Relaxed crystal structures

AgPb2SbSe4 (Cmmm), relaxed in r2SCAN+rVV10:
{"group": "Cmmm", "cell": {"a": 11.906, "b": 8.426, "c": 4.21}, "sites": [["Ag", "2a", 0, 0, 0], ["Sb", "2b", 0.5, 0, 0], ["Pb", "4f", 0.25, 0.25, 0.5], ["Se", "4g", 0.2515, 0, 0], ["Se", "4j", 0, 0.2524, 0.5]]}

AgPb2YSe4 (Cmmm), relaxed in r2SCAN+rVV10:
{"group": "Cmmm", "cell": {"a": 11.939, "b": 8.41, "c": 4.235}, "sites": [["Ag", "2a", 0, 0, 0], ["Y", "2b", 0.5, 0, 0], ["Pb", "4f", 0.25, 0.25, 0.5], ["Se", "4g", 0.2573, 0, 0], ["Se", "4j", 0, 0.2591, 0.5]]}

AgCa2SbSe4 (Cmmm), relaxed in r2SCAN+rVV10:
{"group": "Cmmm", "cell": {"a": 11.719, "b": 8.199, "c": 4.121}, "sites": [["Ag", "2a", 0, 0, 0], ["Sb", "2b", 0.5, 0, 0], ["Ca", "4f", 0.25, 0.25, 0.5], ["Se", "4g", 0.253, 0, 0], ["Se", "4j", 0, 0.2487, 0.5]]}

AgCa2InSe4 (Cmmm), relaxed in r2SCAN+rVV10:
{"group": "Cmmm", "cell": {"a": 11.52, "b": 8.318, "c": 4.042}, "sites": [["Ag", "2a", 0, 0, 0], ["In", "2b", 0.5, 0, 0], ["Ca", "4f", 0.25, 0.25, 0.5], ["Se", "4g", 0.241, 0, 0], ["Se", "4j", 0, 0.273, 0.5]]}

AgPb2YSe4 (C2/m), relaxed in r2SCAN+rVV10:
{"group": "C2/m", "cell": {"a": 14.109, "b": 4.174, "c": 7.289, "beta": 99.06}, "sites": [["Ag", "2a", 0, 0, 0], ["Y", "2d", 0, 0.5, 0.5], ["Pb", "4i", 0.2399, 0, 0.7562], ["Se", "4i", 0.1176, 0, 0.3856], ["Se", "4i", 0.6103, 0, 0.8679]]}

AgCa2YSe4 (I4/mmm), relaxed in PBEsol:
{"group": "I4/mmm", "cell": {"a": 5.743, "c": 11.748}, "sites": [["Ag", "2a", 0, 0, 0], ["Y", "2b", 0, 0, 0.5], ["Ca", "4d", 0, 0.5, 0.25], ["Se", "4c", 0, 0.5, 0], ["Se", "4e", 0, 0, 0.2605]]}

AgCa2LaSe4 (I4/mmm), relaxed in r2SCAN:
{"group": "I4/mmm", "cell": {"a": 5.952, "c": 12.016}, "sites": [["Ag", "2a", 0, 0, 0], ["La", "2b", 0, 0, 0.5], ["Ca", "4d", 0, 0.5, 0.25], ["Se", "4c", 0, 0.5, 0], ["Se", "4e", 0, 0, 0.2513]]}

AgCa2YSe4 (P4/mmm), relaxed in PBEsol:
{"group": "P4/mmm", "cell": {"a": 5.751, "c": 5.774}, "sites": [["Ag", "1a", 0, 0, 0], ["Y", "1c", 0.5, 0.5, 0], ["Ca", "2e", 0, 0.5, 0.5], ["Se", "2f", 0, 0.5, 0], ["Se", "1b", 0, 0, 0.5], ["Se", "1d", 0.5, 0.5, 0.5]]}

AgCa2YSe4 (I4/mmm), relaxed in r2SCAN+rVV10:
{"group": "I4/mmm", "cell": {"a": 5.789, "c": 11.85}, "sites": [["Ag", "2a", 0, 0, 0], ["Y", "2b", 0, 0, 0.5], ["Ca", "4d", 0, 0.5, 0.25], ["Se", "4c", 0, 0.5, 0], ["Se", "4e", 0, 0, 0.2613]]}

AgYSe2 (P-3m1), relaxed in PBEsol:
{"group": "P-3m1", "cell": {"a": 4.019, "c": 6.549}, "sites": [["Ag", "1b", 0, 0, 0.5], ["Y", "1a", 0, 0, 0], ["Se", "2d", "1/3", "2/3", 0.2522]]}
